Relaxed crystal structures

YBiO4 (I41/amd), relaxed in r2SCAN:
{"group": "I4_1/amd", "origin": 2, "cell": {"a": 5.348, "c": 10.548}, "sites": [["Y", "4a", 0, 0.75, 0.125], ["Bi", "4b", 0, 0.25, 0.375], ["O", "16f", 0.2635, 0, 0]]}

TlTaO3 (Fd-3m), relaxed in PBEsol:
{"group": "Fd-3m", "origin": 2, "cell": {"a": 10.635}, "sites": [["Tl", "16d", 0.5, 0.5, 0.5], ["Ta", "16c", 0, 0, 0], ["O", "48f", 0.3109, 0.125, 0.125]]}
